Relaxed structures from a DFT study of these cases:
- tricarbonyl(trimethylenemethane)ruthenium adsorbed on a full inhibitor layer of (dimethylamino)trimethylsilane (bound by SiMe3(NMe2) + H* → SiC3H9* + C2H7N; 2.5 per nm²) on amorphous Si2N2O with 1.7 NH2, 3.4 OH and 3.4 NH per nm²
- the reaction Ru(tmm)(CO)3 → Ru(tmm)(CO)2* + CO (Ru(tmm)(CO)3 = tricarbonyl(trimethylenemethane)ruthenium) at a full inhibitor layer of (dimethylamino)trimethylsilane (bound by SiMe3(NMe2) + H* → SiC3H9* + C2H7N; 2.5 per nm²) on amorphous Si2N2O with 1.7 NH2, 3.4 OH and 3.4 NH per nm²
- the reaction O-H* + Ru(tmm)(CO)3 → O-Ru(CO)3(tmm·H)* (Ru(tmm)(CO)3 = tricarbonyl(trimethylenemethane)ruthenium) at a full inhibitor layer of (dimethylamino)trimethylsilane (bound by SiMe3(NMe2) + H* → SiC3H9* + C2H7N; 2.5 per nm²) on amorphous Si2N2O with 1.7 NH2, 3.4 OH and 3.4 NH per nm²
- tricarbonyl(trimethylenemethane)ruthenium adsorbed on a full inhibitor layer of (dimethylamino)trimethylsilane (bound by SiMe3(NMe2) + H* → SiC3H9* + C2H7N; 2.5 per nm²), less one molecule per cell, on amorphous Si2N2O with 1.7 NH2, 3.4 OH and 3.4 NH per nm²
- the reaction Ru(tmm)(CO)3 → Ru(tmm)(CO)2* + CO (Ru(tmm)(CO)3 = tricarbonyl(trimethylenemethane)ruthenium) at a full inhibitor layer of (dimethylamino)trimethylsilane (bound by SiMe3(NMe2) + H* → SiC3H9* + C2H7N; 2.5 per nm²), less one molecule per cell, on amorphous Si2N2O with 1.7 NH2, 3.4 OH and 3.4 NH per nm²
- the reaction O-H* + Ru(tmm)(CO)3 → O-Ru(CO)3(tmm·H)* (Ru(tmm)(CO)3 = tricarbonyl(trimethylenemethane)ruthenium) at a full inhibitor layer of (dimethylamino)trimethylsilane (bound by SiMe3(NMe2) + H* → SiC3H9* + C2H7N; 2.5 per nm²), less one molecule per cell, on amorphous Si2N2O with 1.7 NH2, 3.4 OH and 3.4 NH per nm²

They can include metastable forms and reference structures, such as a clean host or a free molecule. Learned potentials proposed many of the starting structures, and made any amorphous part.

A slab (C6H40N38O18Si37), relaxed in r2SCAN+rVV10 with the first 43 atoms held:
139
Lattice="10.922 0 0 0.0679 10.7905 0 0 0 27.5" pbc="T T F"
H 0.708 9.594 6
H 10.115 7.177 6.79
N 0.896 10.101 6.853
H 7.609 5.787 6.981
H 4.85 7.588 7.139
H 3.106 3.447 7.18
H 0.412 4.178 7.151
H 6.426 8.573 7.28
H 3.903 5.499 7.486
H 7.761 3.693 7.649
O 9.733 1.228 7.785
H 4.053 0.94 7.923
N 7.094 8.241 7.956
Si 10.594 10.637 7.956
N 2.712 3.195 8.079
Si 4.576 6.609 8.206
Si 7.427 6.565 8.23
Si 10.137 7.73 8.165
N 9.49 9.339 8.226
N 7.232 0.273 8.261
Si 1.631 9.395 8.302
H 3.095 9.39 8.338
N 7.762 3.069 8.437
Si 1.142 3.917 8.402
H 6.286 0.528 8.525
Si 8.35 1.501 8.583
N 0.922 7.84 8.628
Si 3.59 1.934 8.909
Si 7.85 9.495 8.861
N 6.018 6.035 9.082
N 8.939 6.819 9.06
N 0.775 10.541 9.269
N 3.588 7.161 9.469
O 0.424 2.97 9.571
N 1.164 5.246 9.554
Si 1.85 6.815 9.665
O 4.874 2.335 9.835
O 2.588 1.441 10.069
Si 8.107 3.356 10.133
N 8.503 1.684 10.305
N 9.365 4.446 10.44
Si 9.002 6.091 10.548
Si 0.161 4.258 10.594
Si 1.46 0.44 10.608
N 7.65 9.662 10.609
Si 6.164 5.466 10.729
N 6.686 3.829 10.954
Si 3.833 7.17 11.185
Si 7.764 0.541 11.258
Si 5.556 2.576 11.297
O 10.34 6.604 11.284
N 2.102 7.251 11.347
O 2.454 10.031 11.262
N 7.523 6.311 11.391
O 4.796 5.888 11.497
N 0.444 1.042 11.892
N 6.267 1.118 11.977
O 4.387 8.364 12.139
Si 1.808 8.78 12.059
N 0.137 9.107 12.062
O 4.587 3.387 12.301
N 0.426 4.016 12.322
Si 7.962 9.206 12.31
Si 10.426 7.639 12.542
N 8.801 10.724 12.532
Si 10.469 10.613 12.674
Si 0.851 2.417 12.878
Si 8.01 6.411 13.033
N 8.829 7.913 12.968
N 2.467 2.24 13.345
Si 5.921 0.166 13.444
N 6.628 9.319 13.394
Si 3.71 3.368 13.64
N 8.987 5.147 13.741
Si 10.743 5.071 13.701
N 0.362 6.741 13.696
N 2.308 8.675 13.713
Si 3.985 8.965 13.654
N 4.311 10.665 13.738
O 3.218 4.797 14.215
O 10.923 2.136 14.277
N 6.886 6.448 14.306
O 10.738 10.456 14.296
Si 3.271 1.122 14.409
O 6.62 0.932 14.723
Si 6.452 8.095 14.691
N 4.431 2.375 14.847
O 6.825 3.676 14.82
Si 1.365 7.678 14.762
N 4.779 8.198 14.948
Si 7.71 5.036 14.974
N 0.601 4.564 15.143
Si 0.352 0.855 15.224
Si 6.066 2.334 15.361
H 4.257 7.446 15.39
N 2.041 0.636 15.497
H 0.313 3.679 15.529
Si 2.214 5.02 15.508
H 10.76 9.085 15.481
N 2.331 6.7 15.79
O 0.482 8.487 15.887
O 7.399 8.498 15.969
H 7.52 9.444 16.095
H 2.307 10.656 16.125
O 10.47 0.942 16.602
N 8.134 5.196 16.606
H 2.108 6.943 16.75
O 2.653 4.202 16.829
H 8.641 6.027 16.876
N 6.413 2.244 17.033
H 8.477 4.382 17.095
H 5.551 5.125 17.417
H 6.11 1.424 17.539
H 6.251 3.066 17.596
H 4.592 6.531 17.826
H 9.097 9.343 17.962
C 4.84 5.515 18.149
H 8.071 10.784 18.068
Si 10.371 0.614 18.214
H 1.188 9.606 18.22
Si 3.288 4.498 18.322
H 3.929 2.123 18.351
C 8.966 10.301 18.47
H 1.895 0.374 18.566
H 10.922 2.955 18.744
H 9.174 2.685 18.786
C 1.08 10.551 18.761
H 1.893 6.474 18.977
C 10.142 2.258 19.061
C 3.576 2.831 19.103
H 5.371 5.604 19.101
H 1.089 4.961 19.398
C 2.059 5.461 19.352
H 2.645 2.438 19.519
H 8.788 10.096 19.529
H 1.06 10.327 19.831
H 4.309 2.872 19.913
H 10.178 2.181 20.15
H 2.427 5.557 20.378

A slab (C6H40N38O18Si37), relaxed in r2SCAN+rVV10 with the first 43 atoms held:
139
Lattice="10.922 0 0 0.0679 10.7905 0 0 0 27.5" pbc="T T F"
H 0.708 9.594 6
H 10.115 7.177 6.79
N 0.896 10.101 6.853
H 7.609 5.787 6.981
H 4.85 7.588 7.139
H 3.106 3.447 7.18
H 0.412 4.178 7.151
H 6.426 8.573 7.28
H 3.903 5.499 7.486
H 7.761 3.693 7.649
O 9.733 1.228 7.785
H 4.053 0.94 7.923
N 7.094 8.241 7.956
Si 10.594 10.637 7.956
N 2.712 3.195 8.079
Si 4.576 6.609 8.206
Si 7.427 6.565 8.23
Si 10.137 7.73 8.165
N 9.49 9.339 8.226
N 7.232 0.273 8.261
Si 1.631 9.395 8.302
H 3.095 9.39 8.338
N 7.762 3.069 8.437
Si 1.142 3.917 8.402
H 6.286 0.528 8.525
Si 8.35 1.501 8.583
N 0.922 7.84 8.628
Si 3.59 1.934 8.909
Si 7.85 9.495 8.861
N 6.018 6.035 9.082
N 8.939 6.819 9.06
N 0.775 10.541 9.269
N 3.588 7.161 9.469
O 0.424 2.97 9.571
N 1.164 5.246 9.554
Si 1.85 6.815 9.665
O 4.874 2.335 9.835
O 2.588 1.441 10.069
Si 8.107 3.356 10.133
N 8.503 1.684 10.305
N 9.365 4.446 10.44
Si 9.002 6.091 10.548
Si 0.161 4.258 10.594
Si 1.46 0.44 10.608
N 7.651 9.661 10.608
Si 6.164 5.466 10.729
N 6.686 3.829 10.954
Si 3.833 7.169 11.185
Si 7.764 0.541 11.259
Si 5.557 2.576 11.297
O 10.341 6.604 11.285
N 2.102 7.251 11.347
O 2.455 10.031 11.261
N 7.523 6.311 11.392
O 4.797 5.888 11.497
N 0.443 1.042 11.892
N 6.268 1.119 11.978
O 4.388 8.363 12.138
Si 1.809 8.78 12.059
N 0.138 9.107 12.059
O 4.585 3.387 12.298
N 0.426 4.015 12.323
Si 7.962 9.205 12.31
Si 10.427 7.64 12.542
N 8.801 10.724 12.532
Si 10.47 10.612 12.674
Si 0.849 2.417 12.879
Si 8.011 6.411 13.035
N 8.83 7.914 12.968
N 2.466 2.24 13.345
Si 5.922 0.166 13.444
N 6.629 9.319 13.394
Si 3.709 3.367 13.637
N 8.988 5.148 13.744
Si 10.744 5.072 13.702
N 0.362 6.741 13.697
N 2.31 8.675 13.712
Si 3.987 8.965 13.653
N 4.312 10.665 13.737
O 3.218 4.797 14.212
O 10.921 2.136 14.278
N 6.888 6.448 14.31
O 10.734 10.456 14.297
Si 3.27 1.12 14.406
O 6.621 0.932 14.724
Si 6.453 8.096 14.693
N 4.43 2.374 14.843
O 6.825 3.674 14.818
Si 1.366 7.679 14.761
N 4.78 8.198 14.947
Si 7.711 5.033 14.975
N 0.603 4.565 15.144
Si 0.352 0.854 15.224
Si 6.064 2.333 15.36
H 4.257 7.444 15.388
N 2.041 0.631 15.494
H 0.313 3.682 15.533
Si 2.216 5.021 15.506
H 10.763 9.087 15.483
N 2.335 6.7 15.787
O 0.486 8.488 15.888
O 7.398 8.509 15.969
H 7.531 9.457 16.077
H 2.305 10.639 16.109
O 10.474 0.938 16.604
N 8.13 5.18 16.608
H 2.123 6.948 16.747
O 2.659 4.202 16.825
H 8.658 5.992 16.895
N 6.4 2.247 17.035
H 8.422 4.351 17.106
H 5.529 5.14 17.415
H 6.096 1.422 17.533
H 6.209 3.064 17.596
H 4.59 6.546 17.87
H 9.086 9.36 17.993
H 8.011 0.024 18.078
Si 10.383 0.62 18.219
C 4.83 5.52 18.165
H 1.175 9.585 18.245
Si 3.273 4.507 18.325
H 3.931 2.137 18.383
H 1.908 0.347 18.549
C 8.966 10.327 18.489
H 0.04 2.958 18.734
H 9.211 2.705 18.799
C 1.086 10.543 18.765
H 1.861 6.485 18.935
C 10.179 2.269 19.061
C 3.552 2.846 19.122
H 5.372 5.58 19.113
C 2.026 5.477 19.325
H 1.058 4.974 19.361
H 2.613 2.447 19.514
H 8.785 10.139 19.55
H 1.07 10.344 19.839
H 4.262 2.897 19.95
H 10.228 2.192 20.15
H 2.376 5.589 20.356

A slab (C13H46N38O21RuSi37), relaxed in r2SCAN+rVV10 with the first 43 atoms held:
156
Lattice="10.922 0 0 0.0679 10.7905 0 0 0 30" pbc="T T F"
H 0.708 9.594 6
H 10.115 7.177 6.79
N 0.896 10.101 6.853
H 7.609 5.787 6.981
H 4.85 7.588 7.139
H 3.106 3.447 7.18
H 0.412 4.178 7.151
H 6.426 8.573 7.281
H 3.903 5.499 7.486
H 7.761 3.693 7.649
O 9.733 1.228 7.785
H 4.053 0.94 7.923
N 7.094 8.241 7.956
Si 10.594 10.637 7.956
N 2.712 3.195 8.079
Si 4.576 6.609 8.206
Si 7.427 6.565 8.23
Si 10.137 7.73 8.165
N 9.49 9.339 8.226
N 7.232 0.273 8.261
Si 1.631 9.395 8.302
H 3.095 9.39 8.338
N 7.762 3.069 8.437
Si 1.142 3.917 8.402
H 6.286 0.528 8.525
Si 8.35 1.501 8.583
N 0.922 7.84 8.628
Si 3.59 1.934 8.909
Si 7.85 9.495 8.861
N 6.018 6.035 9.082
N 8.939 6.819 9.06
N 0.775 10.541 9.269
N 3.588 7.161 9.469
O 0.424 2.97 9.571
N 1.164 5.246 9.554
Si 1.85 6.815 9.665
O 4.874 2.335 9.835
O 2.588 1.441 10.069
Si 8.107 3.356 10.133
N 8.503 1.684 10.305
N 9.365 4.446 10.44
Si 9.002 6.091 10.548
Si 0.161 4.258 10.594
Si 1.455 0.447 10.604
N 7.64 9.656 10.623
Si 6.165 5.47 10.734
N 6.685 3.829 10.955
Si 3.845 7.184 11.172
Si 7.757 0.536 11.254
Si 5.557 2.572 11.304
O 10.351 6.613 11.264
N 2.11 7.265 11.342
O 2.461 10.049 11.251
N 7.523 6.32 11.391
O 4.798 5.897 11.503
N 0.437 1.047 11.894
N 6.269 1.112 11.99
Si 1.819 8.797 12.043
O 4.429 8.407 12.068
N 0.148 9.125 12.073
O 4.587 3.392 12.307
N 0.455 4.016 12.316
Si 7.95 9.21 12.354
Si 10.437 7.649 12.521
N 8.792 10.734 12.534
Si 10.457 10.624 12.677
Si 0.863 2.415 12.873
Si 8.019 6.434 13.031
N 8.851 7.922 12.962
N 2.479 2.224 13.33
Si 5.97 0.16 13.486
N 6.673 9.306 13.517
Si 3.701 3.366 13.64
Si 4.037 8.954 13.602
N 9.023 5.147 13.665
Si 10.765 5.085 13.664
N 0.381 6.751 13.671
N 2.35 8.688 13.674
N 4.356 10.656 13.76
O 3.181 4.782 14.236
O 0.031 2.157 14.291
O 10.685 10.502 14.313
Si 3.288 1.105 14.391
N 6.966 6.432 14.351
O 6.659 0.998 14.724
O 6.75 3.73 14.672
Si 1.391 7.705 14.711
N 4.751 8.081 14.847
N 4.414 2.381 14.86
Si 7.785 4.97 14.901
Si 6.45 8.033 14.867
Si 0.367 0.868 15.233
N 0.557 4.582 15.152
Si 6.065 2.396 15.311
H 4.164 7.396 15.31
H 10.844 9.193 15.363
N 2.053 0.591 15.454
H 0.288 3.66 15.462
Si 2.165 5.034 15.517
N 2.291 6.714 15.779
O 0.535 8.576 15.801
H 4.876 5.429 15.907
H 2.293 10.54 15.994
O 7.069 8.348 16.299
H 5.691 10.454 16.308
N 8.434 4.838 16.469
H 9.412 5.085 16.556
O 10.562 0.957 16.664
H 1.994 6.957 16.718
H 8.247 3.951 16.928
O 2.593 4.292 16.903
N 6.475 2.448 16.974
C 5.079 5.579 16.968
H 4.473 9.384 17.008
H 5.177 6.655 17.123
H 6.062 5.154 17.152
C 5.143 10.218 17.213
H 7.713 0.107 17.468
H 4.47 0.301 17.491
H 6.386 1.606 17.519
H 6.116 3.22 17.514
O 10.319 7.071 17.772
C 9.313 7.6 17.832
H 2.027 2.449 17.935
Si 3.699 4.869 18
Si 10.904 1.089 18.279
Ru 7.546 8.178 18.324
H 2.423 0.798 18.416
C 6.056 9.943 18.357
C 7.405 10.408 18.36
C 1.726 1.624 18.576
H 8.703 2.206 18.596
H 2.75 7.14 18.589
H 0.601 9.521 18.594
H 4.344 2.55 18.688
H 10.035 3.359 18.652
C 7.203 6.346 18.799
C 9.72 2.357 18.962
H 9.841 9.79 19.021
C 2.908 6.179 19.083
C 10.836 10.214 19.087
C 4.246 3.522 19.17
H 4.654 8.572 19.199
C 5.62 9.044 19.337
H 7.858 10.724 19.293
O 7.1 5.375 19.398
H 1.942 5.833 19.462
H 1.825 1.937 19.619
H 5.208 3.791 19.613
H 3.532 3.415 19.988
H 3.548 6.363 19.951
H 9.701 2.346 20.055
C 8.158 8.299 20.07
H 0.195 10.28 20.142
H 5.958 9.11 20.363
O 8.543 8.373 21.147

A slab (C6H40N38O18Si37), relaxed in r2SCAN+rVV10 with the first 43 atoms held:
139
Lattice="10.922 0 0 0.0679 10.7905 0 0 0 27.5" pbc="T T F"
H 0.708 9.594 6
H 10.115 7.177 6.79
N 0.896 10.101 6.853
H 7.609 5.787 6.981
H 4.85 7.588 7.139
H 3.106 3.447 7.18
H 0.412 4.178 7.151
H 6.426 8.573 7.28
H 3.903 5.499 7.486
H 7.761 3.693 7.649
O 9.733 1.228 7.785
H 4.053 0.94 7.923
N 7.094 8.241 7.956
Si 10.594 10.637 7.956
N 2.712 3.195 8.079
Si 4.576 6.609 8.206
Si 7.427 6.565 8.23
Si 10.137 7.73 8.165
N 9.49 9.339 8.226
N 7.232 0.273 8.261
Si 1.631 9.395 8.302
H 3.095 9.39 8.338
N 7.762 3.069 8.437
Si 1.142 3.917 8.402
H 6.286 0.528 8.525
Si 8.35 1.501 8.583
N 0.922 7.84 8.628
Si 3.59 1.934 8.909
Si 7.85 9.495 8.861
N 6.018 6.035 9.082
N 8.939 6.819 9.06
N 0.775 10.541 9.269
N 3.588 7.161 9.469
O 0.424 2.97 9.571
N 1.164 5.246 9.554
Si 1.85 6.815 9.665
O 4.874 2.335 9.835
O 2.588 1.441 10.069
Si 8.107 3.356 10.133
N 8.503 1.684 10.305
N 9.365 4.446 10.44
Si 9.002 6.091 10.548
Si 0.161 4.258 10.594
Si 1.46 0.44 10.608
N 7.65 9.66 10.607
Si 6.164 5.466 10.73
N 6.686 3.829 10.953
Si 3.832 7.169 11.185
Si 7.763 0.54 11.257
Si 5.557 2.576 11.296
O 10.341 6.605 11.284
N 2.102 7.252 11.347
O 2.456 10.032 11.262
N 7.523 6.311 11.393
O 4.795 5.887 11.496
N 0.444 1.041 11.895
N 6.266 1.117 11.974
O 4.387 8.36 12.141
Si 1.81 8.78 12.06
N 0.139 9.108 12.063
O 4.587 3.386 12.3
N 0.426 4.015 12.323
Si 7.962 9.205 12.308
Si 10.428 7.64 12.541
N 8.8 10.724 12.53
Si 10.468 10.612 12.675
Si 0.849 2.417 12.881
Si 8.011 6.412 13.036
N 8.831 7.914 12.968
N 2.467 2.241 13.346
Si 5.923 0.166 13.442
N 6.629 9.319 13.391
Si 3.71 3.367 13.639
N 8.988 5.148 13.745
Si 10.745 5.071 13.701
N 0.363 6.74 13.696
N 2.31 8.677 13.714
Si 3.988 8.964 13.656
N 4.314 10.665 13.739
O 3.222 4.799 14.214
O 10.921 2.136 14.28
N 6.891 6.451 14.313
O 10.724 10.457 14.3
Si 3.27 1.12 14.407
O 6.629 0.935 14.717
Si 6.456 8.099 14.693
N 4.43 2.373 14.846
O 6.813 3.681 14.818
Si 1.366 7.678 14.761
N 4.782 8.197 14.949
Si 7.712 5.033 14.977
N 0.605 4.564 15.142
Si 0.349 0.853 15.225
Si 6.065 2.332 15.358
H 4.262 7.441 15.389
N 2.039 0.627 15.489
H 0.309 3.687 15.54
Si 2.217 5.021 15.507
H 10.764 9.087 15.479
N 2.335 6.701 15.789
O 0.484 8.487 15.886
O 7.402 8.525 15.964
H 7.558 9.472 16.039
H 2.302 10.634 16.103
O 10.475 0.934 16.61
N 8.144 5.162 16.605
H 2.121 6.946 16.75
O 2.66 4.204 16.826
H 8.698 5.949 16.908
N 6.409 2.232 17.032
H 8.374 4.32 17.113
H 5.544 5.099 17.362
H 6.178 1.367 17.5
H 6.149 3.011 17.619
H 4.638 6.506 17.868
H 9.127 9.35 17.991
C 4.872 5.471 18.138
Si 10.42 0.613 18.226
H 1.218 9.587 18.225
H 8.108 10.782 18.204
H 3.923 2.102 18.346
Si 3.302 4.483 18.319
H 1.956 0.352 18.493
C 9.029 10.294 18.533
H 10.938 2.975 18.709
C 1.142 10.549 18.739
H 9.205 2.656 18.865
H 1.928 6.475 18.962
C 10.201 2.256 19.076
C 3.565 2.81 19.096
H 5.44 5.504 19.071
H 1.124 4.975 19.426
C 2.095 5.468 19.353
H 2.627 2.422 19.499
H 8.919 10.06 19.594
H 1.157 10.358 19.815
H 4.289 2.842 19.915
H 10.311 2.182 20.161
H 2.482 5.583 20.369

A slab (C13H46N38O21RuSi37), relaxed in r2SCAN+rVV10 with the first 43 atoms held:
156
Lattice="10.922 0 0 0.0679 10.7905 0 0 0 30" pbc="T T F"
H 0.708 9.594 6
H 10.115 7.177 6.79
N 0.896 10.101 6.853
H 7.609 5.787 6.981
H 4.85 7.588 7.139
H 3.106 3.447 7.18
H 0.412 4.178 7.151
H 6.426 8.573 7.281
H 3.903 5.499 7.486
H 7.761 3.693 7.649
O 9.733 1.228 7.785
H 4.053 0.94 7.923
N 7.094 8.241 7.956
Si 10.594 10.637 7.956
N 2.712 3.195 8.079
Si 4.576 6.609 8.206
Si 7.427 6.565 8.23
Si 10.137 7.73 8.165
N 9.49 9.339 8.226
N 7.232 0.273 8.261
Si 1.631 9.395 8.302
H 3.095 9.39 8.338
N 7.762 3.069 8.437
Si 1.142 3.917 8.402
H 6.286 0.528 8.525
Si 8.35 1.501 8.583
N 0.922 7.84 8.628
Si 3.59 1.934 8.909
Si 7.85 9.495 8.861
N 6.018 6.035 9.082
N 8.939 6.819 9.06
N 0.775 10.541 9.269
N 3.588 7.161 9.469
O 0.424 2.97 9.571
N 1.164 5.246 9.554
Si 1.85 6.815 9.665
O 4.874 2.335 9.835
O 2.588 1.441 10.069
Si 8.107 3.356 10.133
N 8.503 1.684 10.305
N 9.365 4.446 10.44
Si 9.002 6.091 10.548
Si 0.161 4.258 10.594
Si 1.457 0.444 10.607
N 7.656 9.656 10.607
Si 6.163 5.467 10.732
N 6.684 3.829 10.955
Si 3.834 7.175 11.178
Si 7.765 0.536 11.255
Si 5.554 2.576 11.303
O 10.344 6.611 11.275
N 2.102 7.259 11.342
O 2.455 10.037 11.253
N 7.524 6.309 11.402
O 4.796 5.894 11.502
N 0.448 1.045 11.902
N 6.266 1.11 11.971
O 4.398 8.385 12.1
Si 1.812 8.789 12.054
N 0.141 9.12 12.091
O 4.602 3.39 12.329
N 0.455 4.009 12.317
Si 7.97 9.197 12.308
Si 10.437 7.64 12.539
N 8.799 10.721 12.531
Si 10.467 10.628 12.697
Si 0.88 2.412 12.884
Si 8.027 6.404 13.042
N 8.841 7.907 12.971
Si 5.943 0.15 13.441
N 2.495 2.219 13.35
N 6.635 9.295 13.389
Si 4.001 8.957 13.626
Si 3.722 3.355 13.672
N 9.018 5.132 13.713
Si 10.773 5.071 13.67
N 0.388 6.732 13.671
N 2.326 8.681 13.694
N 4.339 10.651 13.754
O 0.039 2.166 14.294
O 3.196 4.76 14.278
O 10.705 10.522 14.329
Si 3.297 1.104 14.425
N 6.953 6.422 14.365
O 6.66 0.928 14.7
Si 1.376 7.688 14.738
Si 6.454 8.067 14.694
O 6.819 3.686 14.795
N 4.454 2.36 14.874
N 4.776 8.123 14.882
Si 7.785 4.984 14.963
N 0.554 4.589 15.159
Si 0.376 0.894 15.265
H 4.239 7.377 15.317
H 10.801 9.167 15.337
Si 6.102 2.317 15.357
N 2.061 0.629 15.499
H 0.327 3.655 15.468
Si 2.168 5.03 15.553
N 2.315 6.711 15.781
O 0.456 8.528 15.789
O 7.334 8.497 15.99
H 5.122 4.899 16.191
H 7.305 9.423 16.249
H 2.329 10.723 16.207
H 9.551 4.997 16.392
N 8.549 4.852 16.544
O 10.572 1.041 16.682
H 2.231 7.015 16.745
H 8.443 3.878 16.835
O 2.483 4.235 16.917
N 6.535 2.234 17.006
C 5.066 5.218 17.233
H 4.893 6.299 17.236
H 10.955 6.625 17.343
H 8.989 9.302 17.397
H 6.354 1.363 17.485
O 4.798 10.168 17.528
H 6.255 2.991 17.612
C 4.229 9.195 17.607
H 6.041 5.078 17.701
H 8.063 0.01 17.811
H 1.33 9.391 17.848
H 3.956 1.969 18.024
Si 3.626 4.415 18.109
C 8.934 10.121 18.112
Si 10.42 0.335 18.183
C 10.467 6.987 18.24
H 10.353 8.054 18.316
H 0.186 4.382 18.386
H 1.899 0.076 18.624
C 1.12 10.174 18.578
Ru 8.607 5.788 18.707
C 7.285 7.124 18.682
C 3.839 2.709 18.817
O 6.498 7.941 18.893
H 2.78 6.56 19.056
H 8.662 9.7 19.082
H 9.419 2.337 19.246
C 10.555 4.789 19.228
H 2.929 2.463 19.373
C 3.075 5.582 19.448
C 10.508 6.198 19.415
C 10.22 1.633 19.481
H 4.678 2.628 19.509
H 0.22 2.195 19.628
C 7.527 4.556 19.605
H 1.04 9.697 19.558
H 2.243 5.192 20.036
H 10.488 4.163 20.106
H 3.92 5.752 20.123
O 6.91 3.817 20.247
H 9.97 1.15 20.43
C 9.593 6.613 20.449
H 9.421 7.673 20.592
H 9.514 6.007 21.344

A slab (C12H46N38O20RuSi37), relaxed in r2SCAN+rVV10 with the first 43 atoms held:
154
Lattice="10.922 0 0 0.0679 10.7905 0 0 0 30" pbc="T T F"
H 0.708 9.594 6
H 10.115 7.177 6.79
N 0.896 10.101 6.853
H 7.609 5.787 6.981
H 4.85 7.588 7.139
H 3.106 3.447 7.18
H 0.412 4.178 7.151
H 6.426 8.573 7.281
H 3.903 5.499 7.486
H 7.761 3.693 7.649
O 9.733 1.228 7.785
H 4.053 0.94 7.923
N 7.094 8.241 7.956
Si 10.594 10.637 7.956
N 2.712 3.195 8.079
Si 4.576 6.609 8.206
Si 7.427 6.565 8.23
Si 10.137 7.73 8.165
N 9.49 9.339 8.226
N 7.232 0.273 8.261
Si 1.631 9.395 8.302
H 3.095 9.39 8.338
N 7.762 3.069 8.437
Si 1.142 3.917 8.402
H 6.286 0.528 8.525
Si 8.35 1.501 8.583
N 0.922 7.84 8.628
Si 3.59 1.934 8.909
Si 7.85 9.495 8.861
N 6.018 6.035 9.082
N 8.939 6.819 9.06
N 0.775 10.541 9.269
N 3.588 7.161 9.469
O 0.424 2.97 9.571
N 1.164 5.246 9.554
Si 1.85 6.815 9.665
O 4.874 2.335 9.835
O 2.588 1.441 10.069
Si 8.107 3.356 10.133
N 8.503 1.684 10.305
N 9.365 4.446 10.44
Si 9.002 6.091 10.548
Si 0.161 4.258 10.594
Si 1.459 0.441 10.609
N 7.656 9.656 10.605
Si 6.163 5.466 10.731
N 6.685 3.829 10.954
Si 3.833 7.17 11.181
Si 7.766 0.536 11.253
Si 5.554 2.576 11.302
O 10.345 6.611 11.272
N 2.102 7.257 11.343
O 2.457 10.034 11.257
N 7.522 6.31 11.4
O 4.795 5.887 11.5
N 0.449 1.042 11.904
N 6.266 1.11 11.964
O 4.399 8.368 12.118
Si 1.817 8.785 12.06
N 0.146 9.117 12.093
O 4.603 3.389 12.33
N 0.446 4.005 12.318
Si 7.97 9.197 12.305
Si 10.437 7.638 12.538
N 8.801 10.72 12.527
Si 10.468 10.623 12.696
Si 0.876 2.409 12.887
Si 8.021 6.409 13.041
N 8.841 7.909 12.966
N 2.493 2.223 13.349
Si 5.94 0.151 13.43
N 6.632 9.298 13.381
Si 4.007 8.955 13.641
Si 3.72 3.359 13.671
N 9.008 5.136 13.713
Si 10.762 5.069 13.669
N 0.385 6.726 13.668
N 2.332 8.668 13.702
N 4.336 10.654 13.738
O 0.044 2.153 14.303
O 3.188 4.763 14.277
O 10.704 10.51 14.328
Si 3.297 1.103 14.415
N 6.944 6.433 14.362
O 6.659 0.933 14.686
Si 1.373 7.677 14.74
Si 6.466 8.084 14.7
O 6.801 3.695 14.781
N 4.449 2.362 14.874
N 4.791 8.164 14.923
Si 7.77 4.991 14.96
N 0.539 4.584 15.156
Si 0.384 0.875 15.266
Si 6.101 2.32 15.344
H 10.781 9.146 15.336
H 4.262 7.428 15.382
N 2.07 0.609 15.488
H 0.31 3.65 15.463
Si 2.155 5.019 15.551
N 2.302 6.701 15.798
O 0.445 8.513 15.787
O 7.404 8.517 15.955
H 5.088 4.892 16.194
H 7.346 9.436 16.234
H 2.345 10.677 16.168
H 9.522 4.984 16.408
N 8.517 4.856 16.546
O 10.589 1.004 16.689
H 8.386 3.888 16.849
H 2.128 6.974 16.761
O 2.458 4.202 16.904
N 6.55 2.223 16.988
C 5.036 5.18 17.246
H 4.861 6.26 17.279
H 10.937 6.573 17.349
H 6.472 1.32 17.435
H 8.989 9.312 17.471
H 6.22 2.928 17.631
H 6.013 5.03 17.704
H 1.373 9.336 17.805
H 3.96 1.903 17.95
H 8.116 0.022 17.97
Si 3.601 4.346 18.101
Si 10.501 0.306 18.2
C 10.448 6.966 18.232
C 8.995 10.116 18.204
H 10.366 8.038 18.285
H 0.109 4.359 18.422
C 1.199 10.119 18.543
H 1.995 -0.001 18.574
C 7.241 7.164 18.612
Ru 8.557 5.817 18.698
C 3.828 2.621 18.76
O 6.441 7.981 18.76
H 2.717 6.444 19.114
H 8.775 9.679 19.18
H 9.516 2.282 19.311
H 2.919 2.35 19.304
C 10.477 4.785 19.255
C 10.459 6.197 19.423
C 10.364 1.618 19.492
H 4.663 2.535 19.458
C 3.03 5.46 19.475
H 1.129 9.64 19.524
H 0.346 2.223 19.554
C 7.451 4.611 19.594
H 2.199 5.036 20.041
H 10.393 4.168 20.138
O 6.823 3.876 20.232
H 3.865 5.62 20.164
C 9.541 6.645 20.44
H 10.214 1.144 20.467
H 9.391 7.711 20.567
H 9.441 6.054 21.342
